Relaxed structures: F-43m GaP(110) on I4/m Ga2Te5(101)

2 cells of GaP(110) on 1 of Ga2Te5(101), with [1-12] along [1-1-1]; the film is strained by +4.3% and −2.9% in the plane and +0.5% along its normal. The learned potential PET-MAD placed the film on the substrate, for up to three pairs of terminations. DFT then relaxed up to 6 Å on each side of the interface, with the rest of the substrate held and the rest of the film rigid, and the same atoms of each slab alone.

The strained slab of F-43m GaP(110) alone (20 Ga and 20 P atoms), relaxed in r2SCAN+rVV10:
40
Lattice="6.6256 0 0 1.7763 6.383 0 0 0 32" pbc="T T F"
P 5.566 0.116 7.116
P 3.141 3.308 7.116
Ga 5.223 2.374 7.689
Ga 2.798 5.566 7.688
Ga 2.209 2.6 9.178
Ga 6.411 5.792 9.178
P 2.39 0.22 9.255
P 6.591 3.412 9.256
P 5.686 0.211 11.16
Ga 5.511 2.596 11.196
P 3.262 3.402 11.159
Ga 3.086 5.786 11.196
P 2.392 0.228 13.103
Ga 2.209 2.607 13.103
P 6.593 3.419 13.103
Ga 6.41 5.799 13.103
P 5.704 0.228 15.034
Ga 5.521 2.607 15.034
P 3.28 3.419 15.034
Ga 3.097 5.799 15.034
P 2.392 0.228 16.965
Ga 2.209 2.607 16.965
P 6.593 3.419 16.965
Ga 6.41 5.799 16.965
P 5.704 0.228 18.896
Ga 5.521 2.607 18.896
P 3.28 3.419 18.896
Ga 3.097 5.799 18.896
P 2.375 0.212 20.839
Ga 2.2 2.596 20.802
P 6.576 3.404 20.839
Ga 6.401 5.788 20.802
P 5.706 0.221 22.741
P 3.282 3.413 22.741
Ga 5.525 2.601 22.821
Ga 3.101 5.792 22.821
Ga 1.912 2.376 24.31
Ga 6.113 5.567 24.31
P 2.255 0.118 24.884
P 6.456 3.309 24.884
